Relaxed structures: Pnma BaI2(001) on I-42d CuGaSe2(101)

3 cells of BaI2(001) on 4 of CuGaSe2(101), with [110] along [1-3-1]; the film is strained by +1.8% and −3.6% in the plane and +1.1% along its normal. The learned potential PET-MAD placed the film on the substrate, for up to three pairs of terminations. DFT then relaxed up to 6 Å on each side of the interface, with the rest of the substrate held and the rest of the film rigid, and the same atoms of each slab alone.

The interface (Ba24Cu40Ga40I48Se80), relaxed in r2SCAN+rVV10:
232
Lattice="8.3915 6.1885 0 -5.5943 12.3769 0 0 0 60.48" pbc="T T F"
Se 1.018 7.855 7.118
Se 6.612 7.855 7.118
Se -1.78 14.043 7.118
Se 3.815 14.043 7.118
Cu -0.081 0.382 7.808
Cu -2.878 6.571 7.808
Cu 2.717 6.571 7.808
Cu -0.081 12.759 7.808
Cu -0.322 2.949 8.404
Cu -3.119 9.137 8.404
Cu 2.475 9.137 8.404
Cu -0.322 15.326 8.404
Se -1.294 5.226 8.701
Se 4.3 5.226 8.701
Se -4.092 11.415 8.701
Se 1.503 11.415 8.701
Ga 0.085 7.199 9.21
Ga 5.679 7.199 9.21
Ga -2.712 13.387 9.21
Ga 2.882 13.387 9.21
Se 1.42 2.841 9.955
Se -1.377 9.029 9.955
Se 4.217 9.029 9.955
Se 1.42 15.217 9.955
Ga 2.802 4.752 10.551
Ga 0.004 10.941 10.551
Ga 5.599 10.941 10.551
Ga 2.802 17.129 10.551
Se 1.395 6.607 11.19
Se 6.989 6.607 11.19
Se -1.402 12.796 11.19
Se 4.192 12.796 11.19
Cu -0.005 2.265 11.793
Cu -2.803 8.454 11.793
Cu 2.792 8.454 11.793
Cu -0.005 14.642 11.793
Se -1.377 4.126 12.417
Se 4.217 4.126 12.417
Se -4.174 10.314 12.417
Se 1.42 10.314 12.417
Cu 0 5.989 13.04
Cu 5.594 5.989 13.04
Cu -2.797 12.177 13.04
Cu 2.797 12.177 13.04
Se 1.399 1.654 13.645
Se -1.399 7.842 13.645
Se 4.196 7.842 13.645
Se 1.399 14.031 13.645
Ga 2.797 3.527 14.288
Ga 0 9.715 14.288
Ga 5.594 9.715 14.288
Ga 2.797 15.904 14.288
Se 1.377 5.39 14.912
Se 6.971 5.39 14.912
Se -1.42 11.579 14.912
Se 4.174 11.579 14.912
Ga 0 1.065 15.535
Ga -2.797 7.253 15.535
Ga 2.797 7.253 15.535
Ga 0 13.442 15.535
Se 1.399 9.126 16.179
Se 6.993 9.126 16.179
Se -1.399 15.315 16.179
Se 4.196 15.315 16.179
Cu 0 4.791 16.783
Cu 5.594 4.791 16.783
Cu -2.797 10.98 16.783
Cu 2.797 10.98 16.783
Se -1.377 6.654 17.407
Se 4.217 6.654 17.407
Se -4.174 12.843 17.407
Se 1.42 12.843 17.407
Cu 2.797 2.329 18.03
Cu 0 8.518 18.03
Cu 5.594 8.518 18.03
Cu 2.797 14.706 18.03
Se 1.399 4.183 18.635
Se -1.399 10.371 18.635
Se 4.196 10.371 18.635
Se 1.399 16.559 18.635
Ga 2.797 6.055 19.278
Ga 0 12.244 19.278
Ga 5.594 12.244 19.278
Ga 2.797 18.432 19.278
Se 1.377 7.919 19.902
Se 6.971 7.919 19.902
Se -1.42 14.107 19.902
Se 4.174 14.107 19.902
Ga 0 3.593 20.526
Ga -2.797 9.782 20.526
Ga 2.797 9.782 20.526
Ga 0 15.97 20.526
Se -1.399 5.466 21.169
Se 4.196 5.466 21.169
Se -4.196 11.655 21.169
Se 1.399 11.655 21.169
Cu 0 7.32 21.773
Cu 5.594 7.32 21.773
Cu -2.797 13.508 21.773
Cu 2.797 13.508 21.773
Se 1.42 2.994 22.397
Se -1.377 9.183 22.397
Se 4.217 9.183 22.397
Se 1.42 15.371 22.397
Cu 2.797 4.858 23.021
Cu 0 11.046 23.021
Cu 5.594 11.046 23.021
Cu 2.797 17.235 23.021
Se 1.399 6.711 23.625
Se 6.993 6.711 23.625
Se -1.399 12.9 23.625
Se 4.196 12.899 23.625
Ga 0 2.396 24.268
Ga -2.797 8.584 24.268
Ga 2.797 8.584 24.268
Ga 0 14.773 24.268
Se -1.42 4.259 24.892
Se 4.174 4.259 24.892
Se -4.217 10.447 24.892
Se 1.377 10.447 24.892
Ga 0 6.122 25.516
Ga 5.594 6.122 25.516
Ga -2.797 12.31 25.516
Ga 2.797 12.31 25.516
Se 1.401 1.802 26.155
Se -1.379 7.997 26.172
Se 4.199 8 26.154
Se 1.411 14.182 26.166
Cu 2.782 3.662 26.802
Cu 0.016 9.858 26.791
Cu 5.587 9.861 26.773
Cu 2.803 16.049 26.808
Se 1.386 5.528 27.4
Se 7.024 5.57 27.369
Se -1.372 11.733 27.387
Se 4.246 11.764 27.378
Cu 2.829 7.346 28.003
Cu 0.072 1.212 28.083
Cu -2.597 7.293 28.138
Cu 0.131 13.486 28.097
Se -4.05 9.205 28.528
Se -1.242 15.432 28.499
Se -1.361 3.065 28.588
Se 1.487 9.269 28.595
Ga -0.06 5.019 29.312
Ga 5.574 5.077 29.265
Ga -2.796 11.182 29.272
Ga 2.832 11.181 29.253
Ga 2.396 2.622 29.703
Ga 2.427 15.062 29.851
Se 4.037 6.774 29.957
Se -4.274 12.942 30.027
Se -1.36 6.851 30.145
Se 1.381 12.949 30.084
Ga 5.433 8.675 30.297
Ga -0.019 8.836 30.412
Se 1.496 4.319 31.022
Se 4.433 10.722 30.954
Se 1.444 16.804 30.998
Se -1.433 10.583 31.103
I 6.416 7.804 32.695
I 1.313 9.092 32.955
I -3.684 11.577 33.727
Ba 1.108 2.492 33.872
Ba -0.29 12.19 33.867
Ba 4.554 10.438 34.147
I -2.4 7.485 34.228
I 2.629 5.598 34.377
I 1.27 15.64 34.369
I -0.983 4.112 35.975
I 2.473 12.314 35.963
I -1.97 14.32 36.044
Ba 4.025 15.538 36.436
Ba 0.353 7.249 36.458
Ba 5.065 5.016 36.677
I -0.94 10.513 36.996
I -0.102 0.379 37.082
I 3.776 8.552 37.062
I 1.844 4.368 38.824
I -2.818 6.431 38.824
I 0.912 14.682 38.824
Ba 6.868 9.286 39.286
Ba 2.206 11.349 39.286
Ba -2.456 13.412 39.286
I 5.403 6.058 39.863
I 0.741 8.12 39.863
I -3.921 10.183 39.863
I 0.409 1.19 41.392
I 4.138 9.442 41.392
I -0.524 11.505 41.392
Ba 2.673 6.209 41.968
Ba -1.989 8.272 41.968
Ba 1.741 16.523 41.968
I -0.693 4.942 42.431
I 3.036 13.193 42.431
I -1.626 15.256 42.431
I 5.831 7.001 44.231
I 1.169 9.064 44.231
I -3.493 11.127 44.231
Ba 0.808 2.084 44.695
Ba 4.537 10.335 44.695
Ba -0.125 12.398 44.695
I 2.271 5.313 45.271
I -2.391 7.376 45.271
I 1.339 15.627 45.271
I -1.124 3.994 46.8
I 2.605 12.245 46.8
I -2.057 14.308 46.8
Ba 5.001 5.162 47.376
Ba 0.339 7.225 47.376
Ba 4.068 15.476 47.376
I -0.023 0.242 47.839
I 3.706 8.493 47.839
I -0.956 10.556 47.839
I 1.851 4.376 49.603
I -2.81 6.439 49.603
I 0.919 14.69 49.603
Ba 6.897 9.318 50.275
Ba 2.235 11.381 50.275
Ba -2.427 13.444 50.275
I 5.462 6.17 50.598
I 0.8 8.233 50.598
I -3.862 10.296 50.598
I 0.415 1.178 52.508
Ba 2.661 6.146 52.474
Ba -2.001 8.209 52.474
I 4.144 9.429 52.508
I -0.518 11.492 52.508
Ba 1.728 16.46 52.474
I 4.13 3.179 53.321
I -0.532 5.242 53.321
I 3.198 13.493 53.321
